Relaxed surfaces of TcSn2O6 (Pbcn)

Miller indices refer to the conventional cell with roughly a = 14.1 Å, b = 5.7 Å, c = 5.2 Å. A slab's termination, or an adsorbate's site, needn't be the most stable one. Unless it was free, the lattice is the bulk crystal's, which may come from another functional.

A (100) slab (48 O, 16 Sn and 8 Tc atoms), relaxed in r2SCAN with the first 24 atoms held:
72
Lattice="7.7444 0 0 -0.7198 7.7109 0 0 0 27.3463" pbc="T T F"
O 7.038 0.138 11.852
O 1.962 1.238 11.856
O 2.806 3.993 11.852
O 5.474 5.093 11.856
O 4.924 2.067 12.035
O -0.155 3.163 12.039
O 0.692 5.922 12.035
O 3.357 7.018 12.039
Sn 5.464 0.365 13.13
Sn 5.845 3.544 13.133
Sn 1.232 4.221 13.13
Sn 1.613 7.4 13.133
O 3.696 0.786 14.214
O 6.428 1.823 14.219
O 7.208 4.641 14.214
O 2.196 5.678 14.219
O 1.57 2.643 14.389
O 4.236 3.733 14.384
O 5.082 6.498 14.389
O 0.004 7.588 14.384
Tc 0.241 1.548 15.443
Tc 3.271 2.307 15.442
Tc 3.753 5.403 15.443
Tc 6.783 6.163 15.442
O 1.749 0.904 7.3
O 2.487 3.719 7.296
O 5.261 4.759 7.3
O 5.999 7.575 7.296
O 5.082 2.05 7.553
O -0.181 3.299 7.565
O 0.85 5.906 7.553
O 3.331 7.154 7.565
Tc 5.547 0.402 8.321
Tc 5.878 3.63 8.327
Tc 1.315 4.258 8.321
Tc 1.646 7.485 8.327
O 3.602 0.731 9.505
O 6.385 1.719 9.505
O 7.115 4.586 9.505
O 2.152 5.575 9.505
O 1.546 2.795 9.691
O 4.398 3.722 9.688
O 5.058 6.65 9.691
O 0.165 7.578 9.688
Sn 0.222 1.618 10.762
Sn 3.347 2.297 10.761
Sn 3.734 5.473 10.762
Sn 6.86 6.152 10.761
O 7.038 0.121 16.515
O 1.94 1.23 16.51
O 2.806 3.977 16.515
O 5.452 5.085 16.51
O 4.805 2.028 16.679
O -0.186 3.046 16.683
O 0.572 5.884 16.679
O 3.326 6.902 16.683
Sn 5.422 0.289 17.754
Sn 5.769 3.498 17.758
Sn 1.19 4.144 17.754
Sn 1.537 7.354 17.758
O 3.684 0.613 18.864
O 6.253 1.798 18.865
O 7.197 4.468 18.864
O 2.02 5.653 18.865
O 1.64 2.712 19.144
O 5.152 6.568 19.144
O 4.305 3.814 19.15
O 0.073 7.669 19.15
Sn 0.112 1.715 20.182
Sn 3.449 2.199 20.183
Sn 3.624 5.571 20.182
Sn 6.962 6.055 20.183

A (110) slab (96 O, 32 Sn and 16 Tc atoms), relaxed in r2SCAN:
144
Lattice="10.4308 0 0 -5.2154 15.1159 0 0 0 24.6938" pbc="T T F"
O 4.448 0.241 6.689
O 9.663 0.241 6.689
O -1.841 7.798 6.687
O 3.375 7.798 6.687
Sn 1.322 4.425 7.778
Sn 6.537 4.425 7.778
Sn -3.93 11.984 7.778
Sn 1.285 11.984 7.778
O 2.024 0.274 8.094
O 7.24 0.274 8.094
Tc -1.123 7.254 8.093
Tc 4.092 7.254 8.093
O 0.582 7.833 8.094
O 5.797 7.833 8.094
Tc -1.486 14.813 8.095
Tc 3.73 14.813 8.095
O 2.623 2.917 8.304
O 7.838 2.917 8.304
O -0.988 5.489 8.341
O 4.227 5.489 8.341
O -0.016 10.476 8.304
O 5.2 10.476 8.304
O -1.62 13.048 8.342
O 3.595 13.048 8.342
O 0.153 3.057 8.888
O 5.368 3.057 8.888
O -2.761 10.615 8.887
O 2.454 10.615 8.887
O 4.716 0.384 9.497
O 9.931 0.384 9.497
O -2.108 7.942 9.496
O 3.108 7.942 9.496
Sn 1.381 1.571 9.594
Sn 6.596 1.571 9.594
Sn 1.227 9.13 9.594
Sn 6.442 9.13 9.594
Sn 3.736 3.862 9.75
Sn 8.952 3.862 9.75
O 2.039 5.065 9.837
O 7.254 5.065 9.837
Sn -1.129 11.421 9.75
Sn 4.086 11.421 9.75
O 0.569 12.623 9.837
O 5.784 12.623 9.837
O 2.934 2.291 10.754
O 8.149 2.291 10.754
O 0.39 7.344 10.753
O 5.606 7.344 10.753
O -0.326 9.849 10.753
O 4.889 9.849 10.753
O -2.998 14.902 10.753
O 2.218 14.902 10.753
O -0.428 4.642 11.33
O 4.788 4.642 11.33
O -2.18 12.2 11.331
O 3.035 12.199 11.331
O 0.387 1.846 11.427
O 5.602 1.846 11.427
O -2.995 9.404 11.427
O 2.22 9.405 11.427
Tc 1.262 5.722 11.522
Tc 6.477 5.722 11.522
Tc -3.869 13.28 11.522
Tc 1.346 13.28 11.522
Sn 3.903 0.697 11.57
Sn 9.118 0.697 11.57
Sn -1.295 8.255 11.57
Sn 3.92 8.255 11.57
O -2.215 6.564 12.136
O 3 6.564 12.136
O -0.392 14.122 12.136
O 4.823 14.122 12.136
O 2.216 4.211 12.558
O 7.431 4.211 12.558
O 0.392 11.769 12.558
O 5.608 11.769 12.558
Sn 1.295 2.52 13.124
Sn 6.511 2.52 13.124
Sn 1.313 10.078 13.123
Sn 6.528 10.078 13.123
Tc -1.262 5.053 13.171
Tc 3.954 5.053 13.171
Tc -1.346 12.611 13.172
Tc 3.869 12.611 13.172
O 2.995 1.37 13.267
O 8.21 1.371 13.267
O -0.387 8.929 13.266
O 4.828 8.929 13.266
O 0.428 6.133 13.363
O 5.643 6.133 13.363
O -3.035 13.691 13.363
O 2.18 13.691 13.363
O 0.326 0.926 13.94
O 5.542 0.926 13.94
O -0.39 3.431 13.941
O 4.825 3.431 13.941
O 2.282 8.484 13.94
O 7.497 8.484 13.94
O -2.218 10.989 13.941
O 2.998 10.989 13.941
O 3.177 5.71 14.857
O 8.392 5.71 14.857
Sn 1.479 6.913 14.943
Sn 6.695 6.913 14.944
O -0.569 13.268 14.856
O 4.646 13.268 14.856
Sn -4.086 14.47 14.944
Sn 1.129 14.47 14.944
Sn 3.989 1.645 15.1
Sn 9.204 1.645 15.099
Sn -1.381 9.204 15.099
Sn 3.835 9.204 15.099
O 2.108 2.833 15.197
O 7.323 2.833 15.198
O 0.5 10.391 15.197
O 5.715 10.391 15.197
O 2.761 0.16 15.807
O 7.976 0.16 15.807
O -0.153 7.718 15.806
O 5.062 7.718 15.806
O 0.016 0.299 16.39
O 5.231 0.299 16.39
O 0.988 5.286 16.353
O 6.204 5.286 16.353
O -2.623 7.858 16.39
O 2.593 7.858 16.39
O -3.595 12.843 16.352
O 1.62 12.843 16.352
O -0.582 2.942 16.6
O 4.634 2.942 16.6
Tc 1.123 3.521 16.6
Tc 6.339 3.521 16.601
O -2.024 10.501 16.6
O 3.191 10.501 16.6
Tc -3.73 11.078 16.599
Tc 1.486 11.078 16.599
Sn -1.322 6.35 16.916
Sn 3.893 6.35 16.916
Sn -1.285 13.907 16.916
Sn 3.93 13.907 16.916
O 1.841 2.977 18.007
O 7.056 2.977 18.007
O 0.767 10.534 18.005
O 5.983 10.534 18.005

A (010) slab (96 O, 32 Sn and 16 Tc atoms), relaxed in r2SCAN:
144
Lattice="10.4308 0 0 0 13.9875 0 0 0 24.6594" pbc="T T F"
O 0.565 3.253 7.096
O 5.778 3.253 7.096
O 1.98 10.777 7.106
O 7.195 10.774 7.104
O 2.673 1 7.24
O 7.888 1.003 7.238
Sn 4.191 4.478 7.245
Sn 9.407 4.478 7.244
Sn 3.585 9.577 7.249
Sn 8.803 9.576 7.248
O 1.824 5.772 7.346
O 7.037 5.78 7.337
O 0.77 8.21 7.32
O 5.98 8.217 7.326
O 5.128 13.088 7.364
O 10.344 13.091 7.365
Tc 3.824 0.067 8.216
Tc 9.037 0.07 8.215
Tc 1.3 7.006 8.383
Tc 6.513 7.008 8.382
Sn 1.498 2.354 8.52
Sn 6.712 2.356 8.52
Sn 1.053 11.702 8.521
Sn 6.269 11.699 8.52
O 3.209 3.419 8.825
O 8.424 3.42 8.824
O 4.897 6.009 8.766
O 10.112 6.009 8.765
O 2.915 7.981 8.764
O 8.129 7.981 8.764
O 4.609 10.565 8.845
O 9.826 10.565 8.846
O 2.853 12.703 9.042
O 8.069 12.702 9.039
O 5.007 1.236 9.06
O 10.223 1.237 9.058
O 2.382 1.168 10.042
O 7.598 1.167 10.039
O 2.215 5.981 10.042
O 7.43 5.98 10.039
O 0.394 7.998 10.04
O 5.608 7.999 10.042
O 0.555 3.437 10.104
O 5.77 3.436 10.104
O 2.048 10.54 10.096
O 7.263 10.541 10.095
Tc 3.907 6.993 10.244
Tc 9.122 6.992 10.242
O 0.274 12.762 10.165
O 5.488 12.762 10.163
Sn 4.011 2.459 10.481
Sn 9.227 2.459 10.48
Sn 3.801 11.509 10.495
Sn 9.017 11.51 10.495
Sn 1.324 4.798 11.388
Sn 6.539 4.797 11.388
Sn 1.283 9.199 11.387
Sn 6.499 9.199 11.386
Tc 1.303 13.97 11.445
Tc 6.518 13.97 11.443
O 4.759 5.81 11.618
O 9.974 5.81 11.619
O 3.054 8.171 11.622
O 8.27 8.172 11.621
O 4.843 1.073 11.768
O 10.059 1.074 11.767
O 3.016 3.653 11.756
O 8.232 3.653 11.755
O 4.801 10.317 11.77
O 10.016 10.316 11.77
O 2.974 12.903 11.783
O 8.189 12.903 11.781
O 2.242 1.08 12.878
O 7.456 1.08 12.876
O 0.415 3.666 12.89
O 5.63 3.666 12.889
O 2.199 10.33 12.904
O 7.414 10.33 12.903
O 0.372 12.909 12.892
O 5.588 12.909 12.891
O 2.16 5.81 13.039
O 7.377 5.811 13.037
O 0.457 8.173 13.041
O 5.672 8.173 13.041
Tc 3.913 0.013 13.216
Tc 9.128 0.013 13.214
Sn 3.932 4.783 13.274
Sn 9.148 4.784 13.273
Sn 3.892 9.185 13.271
Sn 9.107 9.185 13.271
Sn 1.414 2.473 14.165
Sn 6.63 2.473 14.164
Sn 1.204 11.524 14.18
Sn 6.42 11.524 14.179
Tc 1.308 6.99 14.417
Tc 6.523 6.99 14.415
O 4.943 1.221 14.496
O 10.157 1.22 14.494
O 3.168 3.441 14.564
O 8.383 3.442 14.564
O 4.823 5.984 14.618
O 10.037 5.985 14.619
O 3.001 8.003 14.62
O 8.216 8.002 14.618
O 4.66 10.546 14.555
O 9.876 10.546 14.556
O 2.832 12.815 14.62
O 8.049 12.815 14.617
O 2.362 1.281 15.621
O 7.578 1.28 15.618
O 0.208 12.746 15.601
O 5.424 12.746 15.599
O 0.605 3.418 15.813
O 5.822 3.418 15.814
O 2.007 10.563 15.835
O 7.222 10.564 15.835
O 2.302 6.002 15.896
O 7.516 6.002 15.896
O 0.319 7.974 15.894
O 5.534 7.974 15.893
Sn 4.162 2.283 16.139
Sn 9.378 2.28 16.138
Sn 3.718 11.627 16.139
Sn 8.933 11.629 16.14
Tc 3.918 6.974 16.277
Tc 9.131 6.976 16.276
Tc 1.394 13.913 16.444
Tc 6.607 13.915 16.443
O 0.087 0.892 17.294
O 5.302 0.895 17.296
O 4.451 5.766 17.334
O 9.661 5.773 17.34
O 3.393 8.203 17.322
O 8.607 8.211 17.314
Sn 1.628 4.407 17.411
Sn 6.846 4.406 17.41
Sn 1.024 9.505 17.415
Sn 6.24 9.504 17.414
O 2.543 12.979 17.422
O 7.758 12.982 17.42
O 3.236 3.209 17.555
O 8.451 3.206 17.553
O 4.653 10.73 17.563
O 9.866 10.73 17.564

A (001) slab (96 O, 32 Sn and 16 Tc atoms), relaxed in r2SCAN:
144
Lattice="11.4499 0 0 0.0058 13.9875 0 0 0 24.1279" pbc="T T F"
O 5.666 1.182 6.929
O 11.39 1.183 6.929
O 2.787 5.795 6.93
O 8.511 5.795 6.93
O 2.849 2.992 7.133
O 8.573 2.992 7.133
O 5.707 3.992 7.129
O 11.432 3.992 7.129
O 1.148 8.098 7.371
O 6.872 8.097 7.372
O 4.01 12.881 7.377
O 9.734 12.881 7.377
Sn 1.147 2.678 8.029
Sn 6.872 2.678 8.03
Sn 4.008 4.315 8.029
Sn 9.733 4.315 8.029
Tc 4.862 0.162 8.113
Tc 10.586 0.162 8.113
Tc 1.994 6.826 8.114
Tc 7.718 6.826 8.115
Sn 4.659 9.218 8.132
Sn 10.384 9.218 8.132
Sn 1.793 11.783 8.142
Sn 7.517 11.783 8.142
O 3.679 1.184 9.017
O 9.404 1.185 9.018
O 0.807 5.808 9.019
O 6.532 5.807 9.02
O 0.554 10.303 9.005
O 6.278 10.302 9.005
O 3.41 10.685 9.007
O 9.135 10.686 9.007
O 3.617 5.97 9.138
O 9.342 5.97 9.137
O 0.743 1.045 9.156
O 6.468 1.045 9.157
O 2.186 3.466 9.751
O 5.045 3.54 9.755
O 7.911 3.466 9.752
O 10.77 3.541 9.755
O 2.345 8.005 9.765
O 8.07 8.005 9.765
O 5.205 12.972 9.773
O 10.93 12.972 9.772
O 5.092 8.179 9.944
O 10.817 8.18 9.944
O 2.229 12.815 9.952
O 7.954 12.815 9.952
Sn 0.959 9.296 10.706
Sn 6.684 9.296 10.706
Sn 3.819 11.687 10.709
Sn 9.544 11.687 10.708
Tc 0.893 0.003 10.807
Tc 6.617 0.003 10.807
Sn 3.728 2.32 10.77
Sn 9.453 2.32 10.77
Sn 0.869 4.681 10.775
Sn 6.594 4.681 10.776
Tc 3.768 6.996 10.796
Tc 9.493 6.996 10.796
O 5.088 1.069 11.652
O 10.813 1.069 11.651
O 2.187 1.262 11.652
O 7.912 1.262 11.653
O 5.052 5.739 11.658
O 10.777 5.739 11.657
O 2.232 5.928 11.658
O 7.957 5.928 11.658
O 5.144 10.429 11.655
O 10.869 10.43 11.655
O 2.281 10.552 11.655
O 8.006 10.552 11.654
O 3.45 3.436 12.473
O 9.175 3.436 12.474
O 0.587 3.558 12.472
O 6.312 3.558 12.473
O 3.498 8.059 12.47
O 9.223 8.059 12.47
O 0.679 8.249 12.47
O 6.404 8.249 12.471
O 3.544 12.725 12.476
O 9.269 12.725 12.475
O 0.643 12.918 12.476
O 6.368 12.918 12.477
Tc 1.962 6.992 13.332
Tc 7.687 6.992 13.332
Tc 4.838 13.985 13.321
Tc 10.563 13.985 13.321
Sn 1.912 2.301 13.419
Sn 7.637 2.301 13.42
Sn 4.772 4.691 13.422
Sn 10.497 4.691 13.422
Sn 4.862 9.306 13.353
Sn 10.587 9.306 13.352
Sn 2.003 11.668 13.358
Sn 7.728 11.667 13.358
O 3.501 1.172 14.176
O 9.226 1.172 14.176
O 0.638 5.808 14.184
O 6.363 5.808 14.184
O 0.526 1.015 14.355
O 6.251 1.015 14.356
O 3.385 5.983 14.363
O 9.111 5.983 14.363
O 0.686 10.447 14.373
O 6.411 10.447 14.373
O 3.545 10.521 14.376
O 9.27 10.521 14.376
O 2.114 8.017 14.99
O 7.839 8.017 14.99
O 4.988 12.943 14.972
O 10.712 12.943 14.971
O 2.32 3.302 15.121
O 8.045 3.302 15.121
O 5.177 3.685 15.123
O 10.902 3.685 15.122
O 4.924 8.18 15.109
O 10.649 8.18 15.108
O 2.051 12.803 15.11
O 7.777 12.803 15.11
Sn 3.938 2.205 15.986
Sn 9.664 2.205 15.986
Sn 1.072 4.77 15.996
Sn 6.797 4.769 15.996
Tc 3.737 7.161 16.014
Tc 9.462 7.162 16.013
Tc 0.869 13.826 16.015
Tc 6.594 13.826 16.015
Sn 1.722 9.672 16.099
Sn 7.447 9.672 16.099
Sn 4.584 11.309 16.099
Sn 10.309 11.309 16.098
O 1.721 1.107 16.751
O 7.447 1.106 16.751
O 4.583 5.89 16.757
O 10.308 5.89 16.756
O 0.023 9.996 16.999
O 5.748 9.996 16.999
O 2.882 10.996 16.995
O 8.607 10.995 16.995
O 2.944 8.193 17.198
O 8.67 8.193 17.198
O 0.065 12.805 17.199
O 5.79 12.805 17.199
